Relaxed structures: Ir(111) on CaWO4(001) (scheelite structure)

The metal film is strained to fit the substrate, and the learned potential PET-MAD placed it. DFT then relaxed the substrate's upper half and the film's two nearest planes, with the rest of the film rigid.

The substrate's slab alone (12 Ca, 48 O and 12 W atoms), relaxed in r2SCAN+rVV10:
72
Lattice="5.2165 5.2165 0 -5.2165 10.4331 0 0 0 30.2525" pbc="T T F"
O 1.153 4.341 5.501
O -1.148 6.101 5.5
O 4.069 6.101 5.5
O -4.063 9.557 5.501
O 1.153 9.557 5.501
O -1.148 11.318 5.5
W 0.002 0.004 6.503
Ca 2.61 2.612 6.505
W 0.002 5.221 6.503
Ca -2.606 7.829 6.505
Ca 2.61 7.829 6.505
W 0.002 10.437 6.503
O 0.915 1.295 7.402
O -0.913 3.931 7.402
O 0.915 6.512 7.402
O -0.913 9.147 7.402
O 0.915 11.728 7.402
O -0.913 14.364 7.402
O 1.745 3.975 8.285
O -1.743 6.466 8.287
O 3.473 6.466 8.287
O -3.472 9.191 8.285
O 1.745 9.191 8.285
O -1.743 11.683 8.287
Ca 0.001 2.611 9.237
W -2.607 5.219 9.245
W 2.61 5.219 9.245
Ca 0.001 7.827 9.237
W -2.607 10.436 9.245
Ca 0.001 13.044 9.237
O -1.349 4.403 10.221
O 3.867 4.403 10.221
O 1.349 6.03 10.221
O -1.349 9.62 10.221
O -3.867 11.247 10.221
O 1.349 11.247 10.221
O 1.375 3.428 11.101
O -1.374 7.005 11.102
O 3.843 7.005 11.102
O -3.841 8.645 11.101
O 1.375 8.645 11.101
O -1.374 12.222 11.102
Ca 0.001 0.001 12.074
W 2.609 2.609 12.097
Ca 0.001 5.217 12.074
W -2.607 7.825 12.097
W 2.609 7.825 12.097
Ca 0.001 10.434 12.074
O -1.725 3.858 13.04
O 3.492 3.858 13.04
O 1.727 6.576 13.041
O -1.725 9.075 13.04
O -3.49 11.793 13.041
O 1.727 11.793 13.041
O 0.93 3.892 13.908
O -0.927 6.543 13.908
O 4.29 6.543 13.908
O -4.287 9.108 13.908
O 0.93 9.108 13.908
O -0.927 11.759 13.908
W 0.003 2.608 14.806
Ca -2.606 5.217 14.812
Ca 2.61 5.217 14.812
W 0.003 7.825 14.806
Ca -2.606 10.433 14.812
W 0.003 13.041 14.806
O 1.143 1.72 15.811
O -1.137 3.496 15.812
O 1.143 6.937 15.811
O -1.137 8.713 15.812
O 1.143 12.153 15.811
O -1.137 13.929 15.812

The strained film alone (52 Ir atoms), relaxed in r2SCAN+rVV10:
52
Lattice="5.2165 5.2165 0 -5.2165 10.4331 0 0 0 30.2525" pbc="T T F"
Ir -1.064 2.384 18.164
Ir 1.745 2.785 18.164
Ir 0.14 4.791 18.164
Ir 2.948 5.193 18.164
Ir -1.465 6.798 18.164
Ir 1.343 7.199 18.164
Ir -3.071 8.804 18.164
Ir -0.262 9.205 18.164
Ir 2.547 9.607 18.164
Ir -4.676 10.81 18.164
Ir -1.867 11.212 18.164
Ir 0.942 11.613 18.164
Ir -0.663 13.619 18.164
Ir 0.248 3.268 20.345
Ir 3.057 3.67 20.345
Ir -1.357 5.275 20.345
Ir 1.452 5.676 20.345
Ir 4.261 6.077 20.345
Ir -2.962 7.281 20.345
Ir -0.153 7.682 20.345
Ir 2.656 8.084 20.345
Ir -4.567 9.287 20.345
Ir -1.758 9.689 20.345
Ir 1.051 10.09 20.345
Ir -3.363 11.695 20.345
Ir -0.554 12.096 20.345
Ir 0.366 1.757 22.519
Ir -1.239 3.764 22.519
Ir 1.569 4.165 22.519
Ir 4.378 4.566 22.519
Ir -2.845 5.77 22.519
Ir -0.036 6.171 22.519
Ir 2.773 6.572 22.519
Ir -1.641 8.178 22.519
Ir 1.168 8.579 22.519
Ir -3.246 10.184 22.519
Ir -0.437 10.585 22.519
Ir -2.042 12.591 22.519
Ir 0.767 12.993 22.519
Ir -1.106 2.292 24.732
Ir 1.703 2.693 24.732
Ir 0.098 4.7 24.732
Ir 2.907 5.101 24.732
Ir -1.507 6.706 24.732
Ir 1.302 7.107 24.732
Ir -3.112 8.712 24.732
Ir -0.303 9.114 24.732
Ir 2.506 9.515 24.732
Ir -4.717 10.719 24.732
Ir -1.908 11.12 24.732
Ir 0.901 11.521 24.732
Ir -0.704 13.528 24.732
